Relaxed structures: P-3m1 Mg3Nb6O11(11-20) on Pm-3m BaSnO3(110)

1 cell of Mg3Nb6O11(11-20) on 3 of BaSnO3(110), with [0001] along [1-11]; the film is strained by −3.3% and −4.1% in the plane and +3.4% along its normal. The learned potential PET-MAD placed the film on the substrate, for up to three pairs of terminations. DFT then relaxed up to 6 Å on each side of the interface, with the rest of the substrate held and the rest of the film rigid, and the same atoms of each slab alone.

The interface (21 Ba, 24 Mg, 48 Nb, 151 O and 21 Sn atoms), relaxed in r2SCAN+rVV10:
265
Lattice="4.1233 5.8312 0 -8.2465 5.8312 0 0 0 60.48" pbc="T T F"
O -6.184 4.471 7.362
O -2.061 4.47 7.362
O 2.063 4.471 7.362
Ba -4.122 5.684 8.371
Ba 0.001 5.684 8.371
Ba -4.122 11.515 8.371
O 0.001 2.621 8.514
O -4.122 8.452 8.514
O 0.001 8.452 8.514
Sn -2.06 2.974 8.612
Sn 2.063 2.974 8.612
Sn -2.06 8.805 8.612
O -6.185 7.136 9.81
O -2.061 7.136 9.81
O 2.062 7.136 9.81
O -2.065 4.23 10.183
O 2.058 4.23 10.183
O -2.065 10.061 10.183
O -0.001 0.017 11.442
Sn -6.185 5.826 11.446
O -4.124 5.848 11.442
Sn -2.062 5.826 11.446
O -0.001 5.848 11.442
Sn 2.061 5.826 11.446
Ba -0.002 2.889 11.492
Ba -4.126 8.72 11.492
Ba -0.003 8.72 11.492
O -2.062 1.458 12.915
O -6.185 4.373 12.915
O -2.062 4.373 12.915
O 2.062 4.373 12.915
O -6.185 7.289 12.915
O -2.062 7.289 12.915
Ba 0 0 14.372
O -4.123 2.916 14.372
Sn -2.062 2.916 14.372
O 0 2.916 14.372
Sn 2.062 2.916 14.372
Ba -4.123 5.831 14.372
Ba 0 5.831 14.372
O -4.123 8.747 14.372
Sn -2.062 8.747 14.372
O -2.062 1.458 15.83
O -6.185 4.373 15.83
O -2.062 4.373 15.83
O 2.062 4.373 15.83
O -6.185 7.289 15.83
O -2.062 7.289 15.83
O 0 0 17.288
Ba -4.123 2.916 17.288
Ba 0 2.916 17.288
Sn -6.185 5.831 17.288
O -4.123 5.831 17.288
Sn -2.062 5.831 17.288
O 0 5.831 17.288
Sn 2.062 5.831 17.288
Ba -4.123 8.747 17.288
O -2.062 1.458 18.746
O -6.185 4.373 18.746
O -2.062 4.373 18.746
O 2.062 4.373 18.746
O -6.185 7.289 18.746
O -2.062 7.289 18.746
Ba 0 0 20.203
O -4.123 2.916 20.203
Sn -2.062 2.916 20.203
O 0 2.916 20.203
Sn 2.062 2.916 20.203
Ba -4.123 5.831 20.203
Ba 0 5.831 20.203
O -4.123 8.747 20.203
Sn -2.062 8.747 20.203
O -2.062 1.458 21.661
O -6.185 4.373 21.661
O -2.062 4.373 21.661
O 2.062 4.373 21.661
O -6.185 7.289 21.661
O -2.062 7.289 21.661
O -0.007 0.092 23.023
Ba -4.125 2.927 23.01
Ba 0.011 2.935 23.044
O 0.025 5.76 23.047
Ba -4.118 8.712 23.036
O -4.145 5.821 23.099
Sn -2.071 5.836 23.149
Sn 2.072 5.816 23.098
Sn -6.196 5.839 23.179
O -1.724 7.311 24.541
O 1.985 7.277 24.55
O -1.858 4.361 24.557
O 2.202 4.389 24.634
O -6.383 7.365 24.605
O -2.509 10.284 24.684
O -4.301 3.376 25.723
O -3.941 7.867 25.825
Sn -2.376 2.975 25.924
Ba -0.08 0.325 25.992
Ba -0.022 5.791 25.977
Sn -5.767 8.694 26.011
Sn -2.13 8.762 25.952
O 0.497 3.331 26.717
O -4.847 9.964 27.317
Ba -4.29 5.743 27.476
O -1.904 9.207 27.9
O -6.051 7.662 28.03
O -1.721 4.929 28.097
Nb -1.035 3.003 28.341
O -0.52 0.994 28.415
O 0.963 5.769 28.39
Nb 1.602 3.817 28.511
Mg -3.549 9.8 29.003
Mg -0.398 8.764 29.616
Nb 0.902 1.498 29.696
O -2.539 2.495 29.723
Nb -0.487 5.243 29.707
O -6.543 5.378 29.71
Mg 2.239 6.339 29.796
O -1.292 7.148 29.849
O 2.936 4.353 29.932
O -3.948 6.254 29.889
O -0.523 1.016 31.203
Nb -1.141 2.943 31.183
O 0.906 5.79 31.238
Nb 1.476 3.838 31.257
O -1.869 4.867 31.343
Nb -5.299 5.796 31.307
Nb -2.647 6.793 31.304
O -4.665 3.875 31.391
O -6.049 7.709 31.36
O -3.255 8.668 31.411
Nb -3.326 4.528 32.846
Mg 3.896 5.798 32.831
Mg -1.91 9.2 32.846
O -2.462 2.54 32.869
O 0.152 3.371 32.892
O 2.797 4.214 32.915
O -6.632 5.281 32.874
Mg 0.542 6.798 32.863
O -1.303 7.289 32.891
Nb -4.594 8.049 32.853
O -4.659 3.86 34.298
Nb -5.239 5.825 34.292
Nb -2.699 6.745 34.298
O -3.277 8.712 34.301
O -1.904 4.828 34.418
O -6.031 7.744 34.421
O -0.532 0.941 34.543
Nb -1.112 2.91 34.544
Nb 1.427 3.83 34.548
O 0.845 5.797 34.544
Nb 0.801 1.548 35.98
O -2.501 2.372 35.977
O 2.814 4.364 35.982
Nb -0.489 5.191 35.981
O -6.559 5.382 35.981
O -3.968 6.284 35.978
Mg 2.216 6.283 35.981
O -1.373 7.187 35.982
Mg -0.234 8.73 35.979
Mg -3.576 9.671 35.982
O -0.536 0.944 37.418
Nb -1.116 2.91 37.412
Nb 1.424 3.829 37.417
O 0.846 5.796 37.42
O -1.908 4.829 37.54
O -6.028 7.744 37.537
O -4.655 3.857 37.663
Nb -5.236 5.826 37.663
Nb -2.696 6.746 37.667
O -3.278 8.713 37.664
O -2.435 2.466 39.101
O 0.156 3.368 39.097
O 2.75 4.271 39.101
Nb -3.322 4.464 39.1
O -6.624 5.288 39.097
Mg 3.889 5.814 39.099
Mg 0.547 6.756 39.101
O -1.309 7.28 39.102
Nb -4.612 8.107 39.1
Mg -1.907 9.198 39.101
O -4.659 3.86 40.537
Nb -5.239 5.825 40.531
Nb -2.699 6.745 40.537
O -3.277 8.712 40.54
O -1.904 4.828 40.657
O -6.031 7.744 40.66
O -0.532 0.941 40.782
Nb -1.112 2.91 40.782
Nb 1.427 3.83 40.787
O 0.845 5.797 40.783
Nb 0.801 1.548 42.219
O -2.501 2.372 42.216
O 2.814 4.364 42.221
Nb -0.489 5.191 42.22
O -6.559 5.382 42.22
O -3.968 6.284 42.217
Mg 2.216 6.283 42.22
O -1.373 7.187 42.221
Mg -0.234 8.73 42.218
Mg -3.576 9.671 42.221
O -0.536 0.944 43.657
Nb -1.116 2.91 43.651
Nb 1.424 3.829 43.656
O 0.846 5.796 43.659
O -1.908 4.829 43.779
O -6.028 7.744 43.776
O -4.655 3.857 43.902
Nb -5.236 5.826 43.902
Nb -2.696 6.746 43.906
O -3.278 8.713 43.903
O -2.435 2.466 45.34
O 0.156 3.368 45.336
O 2.75 4.271 45.34
Nb -3.322 4.464 45.339
O -6.624 5.288 45.336
Mg 3.889 5.814 45.338
Mg 0.547 6.756 45.34
O -1.309 7.28 45.341
Nb -4.612 8.107 45.339
Mg -1.907 9.198 45.34
O -4.659 3.86 46.776
Nb -5.239 5.825 46.77
Nb -2.699 6.745 46.776
O -3.277 8.712 46.779
O -1.904 4.828 46.896
O -6.031 7.744 46.899
O -0.532 0.941 47.021
Nb -1.112 2.91 47.022
Nb 1.427 3.83 47.026
O 0.845 5.797 47.022
Nb 0.825 1.557 48.439
O -2.517 2.36 48.422
O 2.818 4.374 48.436
Mg 2.204 6.282 48.422
Mg -3.581 9.683 48.444
Nb -0.508 5.175 48.452
O -6.536 5.38 48.476
O -3.957 6.276 48.472
O -1.383 7.199 48.477
Mg -0.236 8.759 48.485
O -0.558 0.935 49.82
O 0.849 5.786 49.874
Nb -1.15 2.896 49.961
Nb 1.434 3.824 49.973
O -1.935 4.821 50.035
O -5.983 7.762 49.962
O -3.306 8.72 50.149
O -4.617 3.896 50.179
Nb -5.194 5.85 50.164
Nb -2.712 6.746 50.152
O 0.172 3.255 51.344
O -2.501 2.385 51.549
Mg 3.833 5.868 51.46
Mg 0.48 6.722 51.498
Mg -1.88 9.242 51.524
O 2.744 4.343 51.627
O -6.701 5.39 51.55
O -1.32 7.322 51.566
Nb -4.637 8.29 51.636
Nb -3.17 4.404 51.763
Nb -5.272 5.799 52.889
O -3.212 8.798 52.923
O -4.672 3.946 52.995
Nb -2.694 6.845 52.994
O -1.884 5.058 53.083

The strained slab of P-3m1 Mg3Nb6O11(11-20) alone (24 Mg, 48 Nb and 88 O atoms), relaxed in r2SCAN+rVV10:
160
Lattice="4.1233 5.8312 0 -8.2465 5.8312 0 0 0 38.4" pbc="T T F"
O -6.052 7.933 6.728
O -0.56 1.01 6.861
Nb -1.203 2.822 6.938
Nb 1.415 3.88 6.894
O 0.872 5.879 6.973
Nb 0.934 1.497 8.116
O -1.39 7.219 8.223
O -2.576 2.466 8.312
O 2.797 4.386 8.284
O -6.586 5.359 8.293
Nb -0.529 5.373 8.268
Mg 2.235 6.3 8.331
Mg -0.318 8.759 8.409
Mg -3.617 9.732 8.441
O -3.877 6.025 8.492
O -0.539 0.963 9.708
Nb -1.113 2.917 9.721
Nb 1.423 3.802 9.708
O 0.832 5.771 9.722
O -6.03 7.731 9.816
O -1.817 4.838 9.95
Nb -5.228 5.796 9.906
Nb -2.71 6.725 9.916
O -3.264 8.697 9.988
O -4.674 3.813 10.05
O -2.405 2.441 11.384
O 0.164 3.349 11.388
O 2.734 4.255 11.374
Nb -3.293 4.456 11.427
O -6.632 5.259 11.429
Mg 3.896 5.806 11.385
Mg 0.541 6.747 11.421
O -1.298 7.257 11.437
Nb -4.633 8.061 11.401
Mg -1.912 9.178 11.441
O -4.655 3.84 12.843
Nb -5.235 5.805 12.837
Nb -2.695 6.725 12.842
O -3.273 8.692 12.845
O -1.9 4.808 12.962
O -6.027 7.724 12.965
O -0.528 0.921 13.088
Nb -1.108 2.89 13.088
Nb 1.431 3.81 13.092
O 0.849 5.777 13.089
Nb 0.805 1.528 14.524
O -2.497 2.352 14.522
O 2.818 4.344 14.527
Nb -0.484 5.171 14.525
O -6.554 5.362 14.526
O -3.964 6.264 14.522
Mg 2.22 6.263 14.526
O -1.369 7.167 14.526
Mg -0.23 8.709 14.524
Mg -3.572 9.651 14.526
O -0.532 0.924 15.962
Nb -1.112 2.889 15.956
Nb 1.428 3.809 15.962
O 0.85 5.776 15.965
O -1.903 4.809 16.085
O -6.024 7.724 16.082
O -4.651 3.837 16.207
Nb -5.231 5.805 16.208
Nb -2.692 6.725 16.212
O -3.274 8.693 16.208
O -2.431 2.446 17.645
O 0.16 3.348 17.642
O 2.755 4.251 17.646
Nb -3.318 4.444 17.644
O -6.62 5.268 17.641
Mg 3.893 5.794 17.643
Mg 0.552 6.736 17.646
O -1.305 7.26 17.646
Nb -4.608 8.087 17.645
Mg -1.903 9.178 17.645
O -4.655 3.84 19.082
Nb -5.235 5.805 19.076
Nb -2.695 6.725 19.081
O -3.273 8.692 19.084
O -1.9 4.808 19.201
O -6.027 7.724 19.204
O -0.528 0.921 19.327
Nb -1.108 2.89 19.327
Nb 1.431 3.81 19.331
O 0.849 5.777 19.328
Nb 0.805 1.528 20.764
O -2.497 2.352 20.761
O 2.818 4.344 20.766
Nb -0.484 5.171 20.764
O -6.554 5.362 20.765
O -3.964 6.264 20.761
Mg 2.22 6.263 20.765
O -1.369 7.167 20.765
Mg -0.23 8.709 20.763
Mg -3.572 9.651 20.765
O -0.532 0.924 22.201
Nb -1.112 2.889 22.195
Nb 1.428 3.809 22.201
O 0.85 5.776 22.204
O -1.903 4.809 22.324
O -6.024 7.724 22.321
O -4.651 3.837 22.446
Nb -5.231 5.805 22.447
O -3.274 8.693 22.447
Nb -2.692 6.725 22.451
O -2.431 2.446 23.884
O 0.16 3.348 23.881
O 2.755 4.251 23.885
Nb -3.318 4.444 23.883
O -6.62 5.268 23.88
Mg 3.893 5.794 23.882
Mg 0.552 6.736 23.885
O -1.305 7.26 23.886
Nb -4.608 8.087 23.884
Mg -1.903 9.178 23.884
O -4.655 3.84 25.321
Nb -5.235 5.805 25.315
Nb -2.695 6.725 25.32
O -3.273 8.692 25.323
O -1.9 4.808 25.44
O -6.027 7.724 25.443
O -0.528 0.921 25.566
Nb -1.108 2.89 25.566
Nb 1.431 3.81 25.57
O 0.849 5.777 25.567
Nb 0.829 1.536 26.984
O -2.513 2.34 26.967
O 2.822 4.354 26.981
Nb -0.504 5.155 26.996
O -6.532 5.36 27.02
O -3.953 6.256 27.016
Mg 2.208 6.262 26.967
O -1.379 7.179 27.021
Mg -0.232 8.739 27.03
Mg -3.577 9.663 26.989
O -0.554 0.915 28.365
O 0.853 5.766 28.419
Nb -1.146 2.876 28.506
Nb 1.438 3.804 28.517
O -5.979 7.742 28.507
O -1.931 4.801 28.58
O -4.613 3.876 28.723
Nb -5.19 5.83 28.708
Nb -2.708 6.726 28.697
O -3.302 8.7 28.693
O 0.177 3.234 29.889
Mg 3.837 5.848 30.005
Mg 0.484 6.702 30.042
O -2.497 2.365 30.093
O -6.697 5.37 30.095
O -1.316 7.301 30.111
Mg -1.876 9.222 30.068
O 2.748 4.323 30.172
Nb -4.633 8.269 30.181
Nb -3.166 4.384 30.307
Nb -5.268 5.779 31.433
O -4.668 3.926 31.539
Nb -2.69 6.824 31.538
O -3.208 8.778 31.467
O -1.88 5.038 31.627

The interface (21 Ba, 24 Mg, 48 Nb, 151 O and 21 Sn atoms), relaxed in r2SCAN+rVV10:
265
Lattice="4.1233 5.8312 0 -8.2465 5.8312 0 0 0 60.48" pbc="T T F"
O -6.184 4.471 7.535
O -2.061 4.47 7.535
O 2.063 4.471 7.535
Ba -4.122 5.684 8.543
Ba 0.001 5.684 8.543
Ba -4.122 11.515 8.543
O 0.001 2.621 8.687
O -4.122 8.452 8.687
O 0.001 8.452 8.687
Sn -2.06 2.974 8.784
Sn 2.063 2.974 8.784
Sn -2.06 8.805 8.784
O -6.185 7.136 9.983
O -2.061 7.136 9.983
O 2.062 7.136 9.983
O -2.065 4.23 10.355
O 2.058 4.23 10.355
O -2.065 10.061 10.355
O -0.001 0.017 11.614
Sn -6.185 5.826 11.618
O -4.124 5.848 11.614
Sn -2.062 5.826 11.618
O -0.001 5.848 11.614
Sn 2.061 5.826 11.618
Ba -0.002 2.889 11.665
Ba -4.126 8.72 11.665
Ba -0.003 8.72 11.665
O -2.062 1.458 13.087
O -6.185 4.373 13.087
O -2.062 4.373 13.087
O 2.062 4.373 13.087
O -6.185 7.289 13.087
O -2.062 7.289 13.087
Ba 0 0 14.545
O -4.123 2.916 14.545
Sn -2.062 2.916 14.545
O 0 2.916 14.545
Sn 2.062 2.916 14.545
Ba -4.123 5.831 14.545
Ba 0 5.831 14.545
O -4.123 8.747 14.545
Sn -2.062 8.747 14.545
O -2.062 1.458 16.003
O -6.185 4.373 16.003
O -2.062 4.373 16.003
O 2.062 4.373 16.003
O -6.185 7.289 16.003
O -2.062 7.289 16.003
O 0 0 17.461
Ba -4.123 2.916 17.461
Ba 0 2.916 17.461
Sn -6.185 5.831 17.461
O -4.123 5.831 17.461
Sn -2.062 5.831 17.461
O 0 5.831 17.461
Sn 2.062 5.831 17.461
Ba -4.123 8.747 17.461
O -2.062 1.458 18.919
O -6.185 4.373 18.919
O -2.062 4.373 18.919
O 2.062 4.373 18.919
O -6.185 7.289 18.919
O -2.062 7.289 18.919
Ba 0 0 20.376
O -4.123 2.916 20.376
Sn -2.062 2.916 20.376
O 0 2.916 20.376
Sn 2.062 2.916 20.376
Ba -4.123 5.831 20.376
Ba 0 5.831 20.376
O -4.123 8.747 20.376
Sn -2.062 8.747 20.376
O -2.062 1.458 21.834
O -6.185 4.373 21.834
O -2.062 4.373 21.834
O 2.062 4.373 21.834
O -6.185 7.289 21.834
O -2.062 7.289 21.834
Ba -0.039 2.928 23.25
Ba -4.096 8.707 23.21
O -0.005 0.022 23.298
Sn -6.186 5.814 23.255
O -4.12 5.82 23.311
Sn -2.042 5.837 23.326
O -0.002 5.796 23.278
Sn 2.038 5.84 23.3
Ba 0.001 8.703 23.267
O -2.15 4.324 24.697
O 2.201 4.32 24.702
O -2.116 10.124 24.69
O -6.137 7.195 24.765
O -2.103 7.249 24.882
O 2.03 7.181 24.883
Sn 2.034 2.898 26.099
Ba -4.114 5.661 26.114
Ba -4.14 11.509 26.076
O -0.14 2.867 26.154
Sn -2.124 2.966 26.21
O 0.027 8.673 26.193
Sn -1.96 8.809 26.265
O -4.032 8.466 26.564
Ba 0.085 5.796 26.85
O -6.234 4.627 27.486
O -2.059 4.531 27.639
O -1.955 7.609 27.989
O -1.718 1.99 28.06
O 2.453 5.001 28.134
Nb 0.393 2.114 28.198
O -5.811 7.482 28.498
Nb -3.868 7.86 28.517
Nb 2.219 3.591 29.416
Nb -1.774 3.688 29.436
Mg -6.673 5.122 29.363
Mg 2.265 6.462 29.526
O 0.268 6.33 29.556
Mg -0.782 7.926 29.624
O 0.202 0.706 29.654
O -3.797 9.368 29.689
O -3.814 3.643 29.763
O -3.784 6.44 29.783
O -1.811 2.137 30.909
Nb 0.213 2.228 31.014
Nb 0.193 4.943 30.96
O 2.222 5.01 30.961
O -5.956 5.022 31.236
O -1.845 4.987 31.159
O -5.96 7.99 31.212
Nb -3.905 5.075 31.283
O -1.845 7.927 31.299
Nb -3.906 7.866 31.372
Mg -2.802 2.051 32.63
O 0.183 0.826 32.679
O -3.95 3.61 32.733
O 0.194 3.562 32.707
Mg 3.233 5.055 32.652
O 0.221 6.28 32.662
Nb -1.952 6.444 32.715
Nb -5.871 6.488 32.7
Mg -1.838 9.39 32.71
O -3.85 9.341 32.778
O -5.973 5.003 34.14
Nb -3.927 5.111 34.135
Nb -3.906 7.812 34.14
O -1.859 7.923 34.143
O -1.853 5.004 34.263
O -5.978 7.923 34.26
O -1.854 2.09 34.385
Nb 0.196 2.199 34.386
Nb 0.217 4.899 34.39
O 2.265 5.007 34.387
O 0.152 0.71 35.819
Nb -1.726 3.549 35.822
Nb 2.139 3.547 35.823
O -3.905 3.719 35.823
Mg -6.98 4.967 35.822
O 0.258 6.385 35.825
O -3.918 6.463 35.82
Mg 2.266 6.461 35.824
Mg -0.855 7.961 35.824
O -3.931 9.21 35.824
O -1.85 2.087 37.26
Nb 0.197 2.195 37.254
Nb 0.217 4.897 37.259
O 2.264 5.007 37.263
O -1.855 5.007 37.38
O -5.976 7.92 37.382
O -5.977 5.005 37.505
Nb -3.927 5.114 37.505
Nb -3.906 7.815 37.51
O -1.858 7.922 37.506
O 0.218 0.804 38.943
Mg -2.857 2.051 38.941
O 0.205 3.547 38.94
O -3.971 3.626 38.939
Mg 3.268 5.045 38.943
O 0.192 6.295 38.944
Nb -5.849 6.465 38.942
Nb -1.984 6.463 38.942
O -3.865 9.301 38.944
Mg -1.857 9.377 38.943
O -5.973 5.003 40.379
Nb -3.927 5.111 40.374
Nb -3.906 7.812 40.379
O -1.859 7.923 40.382
O -1.853 5.004 40.502
O -5.978 7.923 40.499
O -1.854 2.09 40.624
Nb 0.196 2.199 40.625
Nb 0.217 4.899 40.629
O 2.265 5.007 40.626
O 0.152 0.71 42.058
Nb -1.726 3.549 42.061
Nb 2.139 3.547 42.062
O -3.905 3.719 42.062
Mg -6.98 4.967 42.061
O 0.258 6.385 42.064
O -3.918 6.463 42.059
Mg 2.266 6.461 42.063
Mg -0.855 7.961 42.063
O -3.931 9.21 42.063
O -1.85 2.087 43.499
Nb 0.197 2.195 43.493
Nb 0.217 4.897 43.498
O 2.264 5.007 43.502
O -1.855 5.007 43.619
O -5.976 7.92 43.621
O -5.977 5.005 43.744
Nb -3.927 5.114 43.744
Nb -3.906 7.815 43.749
O -1.858 7.922 43.745
O 0.218 0.804 45.182
Mg -2.857 2.051 45.18
O 0.205 3.547 45.179
O -3.971 3.626 45.178
Mg 3.268 5.045 45.182
O 0.192 6.295 45.183
Nb -5.849 6.465 45.181
Nb -1.984 6.463 45.181
O -3.865 9.301 45.183
Mg -1.857 9.377 45.182
O -5.973 5.003 46.618
Nb -3.927 5.111 46.613
Nb -3.906 7.812 46.618
O -1.859 7.923 46.621
O -1.853 5.004 46.741
O -5.978 7.923 46.738
O -1.854 2.09 46.863
Nb 0.196 2.199 46.864
Nb 0.217 4.899 46.868
O 2.265 5.007 46.865
Nb -1.733 3.562 48.245
O 0.142 0.697 48.295
Nb 2.125 3.534 48.317
O -3.914 3.738 48.316
O 0.241 6.375 48.325
Mg 2.259 6.45 48.295
O -3.944 6.498 48.304
Mg -0.863 7.977 48.312
Mg -2.908 10.766 48.259
O -3.942 9.153 48.386
O -1.89 2.105 49.663
Nb 0.162 2.172 49.743
O -1.881 5.08 49.693
Nb 0.224 4.969 49.828
O 2.245 5.011 49.786
Nb -3.942 5.197 49.944
O -6.023 5.025 49.967
O -5.989 8.043 49.975
O -1.779 8.084 50.087
Nb -3.913 7.915 50.164
Nb -1.718 6.411 51.175
Nb -6.081 6.45 51.277
O 0.114 0.771 51.395
Mg -2.523 2.345 51.447
O -0.223 3.441 51.372
O -3.786 9.283 51.503
O -3.892 3.75 51.597
Mg 3.243 4.952 51.582
Mg -1.841 9.478 51.568
O 0.402 6.671 51.67
Nb 0.167 4.897 52.576
Nb -3.78 5.533 52.589
O -5.798 5.293 52.834
O 1.935 4.708 53.015
O -1.743 5.47 53.058

The strained slab of P-3m1 Mg3Nb6O11(11-20) alone (24 Mg, 48 Nb and 88 O atoms), relaxed in r2SCAN+rVV10:
160
Lattice="4.1233 5.8312 0 -8.2465 5.8312 0 0 0 38.4" pbc="T T F"
O -6.107 7.571 6.817
O -1.833 2.054 6.876
Nb 0.192 2.135 7.103
Nb -4.152 7.783 7.096
O -4.782 9.789 7.153
O -2.457 8.623 7.266
Mg 2.059 6.18 8.072
Mg -3.117 10.394 8.137
O 0.008 0.483 8.239
O 0.077 6.147 8.232
O -3.986 6.264 8.314
Mg -1.04 7.74 8.304
Nb -2.072 3.218 8.421
O -4.048 3.464 8.37
Nb 2.167 3.17 8.502
Nb -0.019 4.679 9.508
O 2.091 4.811 9.618
O -2.06 1.747 9.744
Nb -0.025 1.92 9.781
O -6.234 4.713 9.903
O -2.082 4.736 9.862
Nb -4.171 4.836 9.932
Nb -4.116 7.535 10.004
O -2.061 7.629 10.017
O -6.209 7.654 9.983
O -0.024 5.928 11.318
O -0.011 0.48 11.415
O -4.177 3.34 11.376
O -0.008 3.256 11.423
Mg 3.013 4.748 11.384
Nb -2.187 6.133 11.408
Nb -6.09 6.161 11.415
Mg 1.01 7.548 11.41
O -4.086 9.01 11.449
Mg -2.07 9.082 11.403
O -6.193 4.693 12.839
Nb -4.147 4.801 12.833
Nb -4.127 7.502 12.838
O -2.079 7.613 12.842
O -2.074 4.694 12.961
O -6.198 7.613 12.959
O -2.074 1.78 13.084
Nb -0.025 1.889 13.084
Nb -0.004 4.589 13.089
O 2.045 4.697 13.085
O -0.069 0.4 14.518
Nb -1.946 3.239 14.521
Nb 1.918 3.237 14.521
O -4.125 3.409 14.522
O 0.038 6.075 14.523
O -4.138 6.152 14.519
Mg 2.046 6.151 14.522
Mg -1.075 7.651 14.522
O -4.152 8.9 14.523
Mg -3.077 10.488 14.52
O -2.07 1.777 15.958
Nb -0.024 1.885 15.953
Nb -0.003 4.587 15.958
O 2.044 4.697 15.961
O -2.075 4.697 16.078
O -6.197 7.61 16.081
O -6.197 4.695 16.203
Nb -4.148 4.804 16.204
Nb -4.127 7.505 16.208
O -2.078 7.612 16.204
O -0.002 0.494 17.642
O -0.015 3.237 17.638
O -4.192 3.316 17.637
Mg 3.048 4.736 17.642
O -0.029 5.984 17.642
Nb -6.069 6.155 17.64
Nb -2.205 6.153 17.641
Mg 1.046 7.572 17.64
O -4.085 8.991 17.643
Mg -2.078 9.067 17.642
O -6.193 4.693 19.078
Nb -4.147 4.801 19.072
Nb -4.127 7.502 19.078
O -2.079 7.613 19.081
O -2.074 4.694 19.2
O -6.198 7.613 19.198
O -2.074 1.78 19.323
Nb -0.025 1.889 19.323
Nb -0.004 4.589 19.328
O 2.045 4.697 19.324
O -0.069 0.4 20.757
Nb -1.946 3.239 20.76
Nb 1.918 3.237 20.76
O -4.125 3.409 20.761
O 0.038 6.075 20.762
O -4.138 6.152 20.758
Mg 2.046 6.151 20.761
Mg -1.075 7.651 20.761
O -4.152 8.9 20.762
Mg -3.077 10.488 20.759
O -2.07 1.777 22.197
Nb -0.024 1.885 22.192
Nb -0.003 4.587 22.197
O 2.044 4.697 22.2
O -2.075 4.697 22.317
O -6.197 7.61 22.32
O -6.197 4.695 22.442
Nb -4.148 4.804 22.443
Nb -4.127 7.505 22.447
O -2.078 7.612 22.444
O -0.002 0.494 23.881
O -0.015 3.237 23.877
O -4.192 3.316 23.876
Mg 3.048 4.736 23.881
O -0.029 5.984 23.881
Nb -6.069 6.155 23.879
Nb -2.205 6.153 23.88
Mg 1.046 7.572 23.879
O -4.085 8.991 23.882
Mg -2.078 9.067 23.881
O -6.193 4.693 25.317
Nb -4.147 4.801 25.311
Nb -4.127 7.502 25.317
O -2.079 7.613 25.32
O -2.074 4.694 25.439
O -6.198 7.613 25.437
O -2.074 1.78 25.562
Nb -0.025 1.889 25.562
Nb -0.004 4.589 25.567
O 2.045 4.697 25.563
Nb -1.954 3.252 26.943
O -0.078 0.387 26.994
Nb 1.905 3.224 27.015
O -4.135 3.428 27.014
O 0.021 6.065 27.023
Mg 2.038 6.14 26.994
O -4.164 6.188 27.003
Mg -1.083 7.667 27.01
Mg -3.128 10.456 26.957
O -4.162 8.843 27.084
O -2.111 1.795 28.361
Nb -0.058 1.862 28.441
O -2.101 4.77 28.392
Nb 0.004 4.659 28.527
O 2.025 4.701 28.484
Nb -4.162 4.887 28.642
O -6.243 4.715 28.666
O -6.209 7.733 28.673
O -2 7.774 28.786
Nb -4.133 7.605 28.862
Nb -1.939 6.101 29.873
Nb -6.301 6.14 29.976
O -0.106 0.461 30.093
Mg -2.744 2.035 30.146
O -0.443 3.131 30.07
O -4.007 8.973 30.201
O -4.112 3.44 30.296
Mg 3.022 4.642 30.281
Mg -2.061 9.168 30.266
O 0.181 6.361 30.368
Nb -0.053 4.587 31.275
Nb -4 5.223 31.287
O -6.018 4.983 31.532
O 1.715 4.398 31.714
O -1.964 5.16 31.756
